Relaxed surfaces of BeZnSe2 (P-4m2)

Miller indices refer to the conventional cell with roughly a = 3.8 Å, c = 5.4 Å. A slab's termination, or an adsorbate's site, needn't be the most stable one. Unless it was free, the lattice is the bulk crystal's, which may come from another functional.

A (112) slab with O added as an adsorbate (4 Be, 1 O, 8 Se and 4 Zn atoms), relaxed in r2SCAN+rVV10 with the first 8 atoms held:
17
Lattice="5.3721 0 0 0 7.6519 0 0 0 19.8695" pbc="T T F"
Se 1.508 7.555 5.565
Se 1.254 3.998 5.764
Zn 2.416 1.988 6.237
Be 2.424 5.742 6.314
Zn 0.138 0.041 7.554
Be 0.102 3.893 7.661
Se 4.114 5.702 7.692
Se 4.159 2.059 7.85
Se 1.498 0.18 9.57
Se 1.429 3.788 9.567
Be 2.812 1.945 9.67
Zn 2.811 5.803 9.83
Zn 5.013 3.612 11.12
Be 0.022 0.17 11.186
Se 3.868 1.643 11.599
O 0.088 6.531 11.91
Se 3.958 5.552 11.991

A (112) slab with O added as an adsorbate (4 Be, 1 O, 8 Se and 4 Zn atoms), relaxed in r2SCAN+rVV10 with the first 8 atoms held:
17
Lattice="5.3721 0 0 0 7.6519 0 0 0 19.8695" pbc="T T F"
Se 1.508 7.555 5.565
Se 1.254 3.998 5.764
Zn 2.416 1.988 6.237
Be 2.424 5.742 6.314
Zn 0.138 0.041 7.554
Be 0.102 3.893 7.661
Se 4.114 5.702 7.692
Se 4.159 2.059 7.85
Se 1.412 3.847 9.48
Se 1.481 0.183 9.729
Be 2.792 2.074 9.748
Zn 2.857 5.816 9.821
O 3.623 2.518 10.955
Zn 5.143 3.847 11.17
Be 5.333 7.613 11.261
Se 4.196 5.888 11.86
Se 4.523 1.695 12.358

A (112) slab with S added as an adsorbate (4 Be, 1 S, 8 Se and 4 Zn atoms), relaxed in r2SCAN+rVV10 with the first 8 atoms held:
17
Lattice="5.3721 0 0 0 7.6519 0 0 0 19.8695" pbc="T T F"
Se 1.508 7.555 5.565
Se 1.254 3.998 5.764
Zn 2.416 1.988 6.237
Be 2.424 5.742 6.314
Zn 0.138 0.041 7.554
Be 0.102 3.893 7.661
Se 4.114 5.702 7.692
Se 4.159 2.059 7.85
Se 1.419 3.857 9.504
Se 1.5 0.156 9.602
Be 2.748 2.021 9.645
Zn 2.919 5.823 9.841
Be 0.148 0.132 11.292
Zn 5.21 3.933 11.315
Se 3.297 2.34 11.797
Se 4.279 6.085 11.828
S 0.056 1.8 12.456

A (112) slab with S added as an adsorbate (4 Be, 1 S, 8 Se and 4 Zn atoms), relaxed in r2SCAN+rVV10 with the first 8 atoms held:
17
Lattice="5.3721 0 0 0 7.6519 0 0 0 19.8695" pbc="T T F"
Se 1.508 7.555 5.565
Se 1.254 3.998 5.764
Zn 2.416 1.988 6.237
Be 2.424 5.742 6.314
Zn 0.138 0.041 7.554
Be 0.102 3.893 7.661
Se 4.114 5.702 7.692
Se 4.159 2.059 7.85
Se 1.482 0.174 9.574
Se 1.426 3.798 9.575
Be 2.821 1.939 9.685
Zn 2.829 5.823 9.812
Zn 5.01 3.643 11.154
Be 0.121 0.185 11.277
Se 3.913 1.618 11.598
Se 3.783 5.495 12.061
S 0.444 6.346 12.542

A (112) slab with S added as an adsorbate (4 Be, 1 S, 8 Se and 4 Zn atoms), relaxed in r2SCAN+rVV10 with the first 8 atoms held:
17
Lattice="5.3721 0 0 0 7.6519 0 0 0 19.8695" pbc="T T F"
Se 1.508 7.555 5.565
Se 1.254 3.998 5.764
Zn 2.416 1.988 6.237
Be 2.424 5.742 6.314
Zn 0.138 0.041 7.554
Be 0.102 3.893 7.661
Se 4.114 5.702 7.692
Se 4.159 2.059 7.85
Se 1.489 0.182 9.591
Se 1.401 3.792 9.558
Be 2.827 1.964 9.698
Zn 2.804 5.806 9.781
Zn 5.033 3.755 11.225
Be 0.1 0.185 11.258
Se 3.951 1.671 11.611
S 3.595 5.441 11.928
Se 0.299 6.144 12.571

A (112) slab with S added as an adsorbate (4 Be, 1 S, 8 Se and 4 Zn atoms), relaxed in r2SCAN+rVV10 with the first 8 atoms held:
17
Lattice="5.3721 0 0 0 7.6519 0 0 0 19.8695" pbc="T T F"
Se 1.508 7.555 5.565
Se 1.254 3.998 5.764
Zn 2.416 1.988 6.237
Be 2.424 5.742 6.314
Zn 0.138 0.041 7.554
Be 0.102 3.893 7.661
Se 4.114 5.702 7.692
Se 4.159 2.059 7.85
Se 1.454 3.818 9.455
Se 1.403 0.184 9.741
Be 2.78 2.027 9.667
Zn 2.831 5.791 9.815
Be 5.023 0.352 11.082
Zn 0.106 3.751 11.417
Se 3.858 2.079 11.595
Se 3.942 6.342 11.958
S 0.467 5.445 12.774

A (112) slab (4 Be, 8 Se and 4 Zn atoms), relaxed in r2SCAN+rVV10 with the first 8 atoms held:
16
Lattice="5.3721 0 0 0 7.6519 0 0 0 19.8695" pbc="T T F"
Se 1.508 7.555 5.565
Se 1.254 3.998 5.764
Zn 2.416 1.988 6.237
Be 2.424 5.742 6.314
Zn 0.138 0.041 7.554
Be 0.102 3.893 7.661
Se 4.114 5.702 7.692
Se 4.159 2.059 7.85
Se 1.47 3.818 9.52
Se 1.424 0.172 9.678
Be 2.787 1.982 9.708
Zn 2.825 5.834 9.815
Be 5.106 0.128 11.063
Zn 5.099 3.88 11.131
Se 3.934 1.871 11.606
Se 4.194 5.961 11.809
